Relaxed surfaces of HfZr4N5 (I4/m)

Miller indices refer to the conventional cell with roughly a = 7.3 Å, c = 4.6 Å. A slab's termination, or an adsorbate's site, needn't be the most stable one. Unless it was free, the lattice is the bulk crystal's, which may come from another functional.

A (310) slab (5 Hf, 25 N and 20 Zr atoms), relaxed in r2SCAN:
50
Lattice="4.5689 0 0 2.2845 11.4431 0 0 0 24.2383" pbc="T T F"
N 4.569 0.039 7.47
N 2.284 2.296 7.479
N 4.569 4.529 7.462
N 2.284 6.872 7.452
N 4.569 9.155 7.522
Zr 2.284 0.011 7.661
Hf 4.569 2.293 7.671
Zr 2.284 4.581 7.669
Zr 4.569 6.856 7.653
Zr 2.284 9.15 7.656
Zr 0 0.002 9.836
Zr 2.284 2.274 9.834
N 4.569 2.304 9.799
Zr 4.569 4.604 9.819
Zr 2.284 6.859 9.817
N 4.569 6.911 9.849
N 2.284 9.153 9.842
Hf 4.569 9.151 9.83
N 4.569 11.399 9.836
N 2.284 4.567 9.881
Zr 2.284 0.013 12.112
N 2.284 2.331 12.13
Zr 4.569 2.286 12.102
Hf 2.284 4.577 12.119
N 4.569 4.577 12.119
N 2.284 6.824 12.108
Zr 4.569 6.868 12.137
Zr 2.284 9.142 12.127
N 4.569 9.161 12.083
N 2.284 11.436 12.155
N 2.284 0.002 14.396
Hf 4.569 0.004 14.408
N 4.569 2.244 14.389
Zr 2.284 2.296 14.421
N 2.284 4.588 14.357
Zr 4.569 4.55 14.419
Zr 2.284 6.881 14.404
N 4.569 6.85 14.439
N 2.284 9.199 14.403
Zr 4.569 9.153 14.402
Zr 2.284 0.005 16.583
Zr 4.569 2.298 16.585
Zr 2.284 4.573 16.57
Hf 4.569 6.861 16.567
Zr 2.284 9.144 16.577
N 0 0 16.716
N 2.284 2.283 16.786
N 4.569 4.626 16.776
N 2.284 6.859 16.759
N 4.569 9.116 16.768

A (001) slab (5 Hf, 25 N and 20 Zr atoms), relaxed in r2SCAN:
50
Lattice="7.2373 0 0 0 7.2373 0 0 0 24.1378" pbc="T T F"
N 2.903 1.487 7.418
N 5.751 2.903 7.418
N 1.487 4.334 7.418
N 4.334 5.751 7.418
N 0 0 7.488
Zr 5.058 0.729 7.613
Zr 0.729 2.179 7.613
Hf 3.619 3.619 7.632
Zr 6.508 5.058 7.613
Zr 2.179 6.508 7.613
Hf 0 0 9.788
N 5.106 0.72 9.796
Zr 2.903 1.434 9.775
N 0.72 2.132 9.796
Zr 5.804 2.903 9.775
N 3.619 3.619 9.792
Zr 1.434 4.335 9.775
N 6.517 5.106 9.796
Zr 4.335 5.804 9.775
N 2.132 6.517 9.796
N 0 0 12.069
Zr 5.06 0.718 12.069
N 2.903 1.489 12.069
Zr 0.718 2.177 12.069
N 5.749 2.903 12.069
Hf 3.619 3.619 12.069
N 1.489 4.334 12.069
Zr 6.519 5.06 12.069
N 4.334 5.749 12.069
Zr 2.177 6.519 12.069
N 5.106 0.72 14.342
N 0.72 2.132 14.342
N 3.619 3.619 14.346
N 6.517 5.106 14.342
N 2.132 6.517 14.342
Hf 0 0 14.35
Zr 2.903 1.434 14.363
Zr 5.804 2.903 14.363
Zr 1.434 4.335 14.363
Zr 4.335 5.804 14.363
Zr 5.058 0.729 16.525
Zr 0.729 2.179 16.525
Hf 3.619 3.619 16.506
Zr 6.508 5.058 16.525
Zr 2.179 6.508 16.525
N 0 0 16.65
N 2.903 1.487 16.72
N 5.751 2.903 16.72
N 1.487 4.334 16.72
N 4.334 5.751 16.72
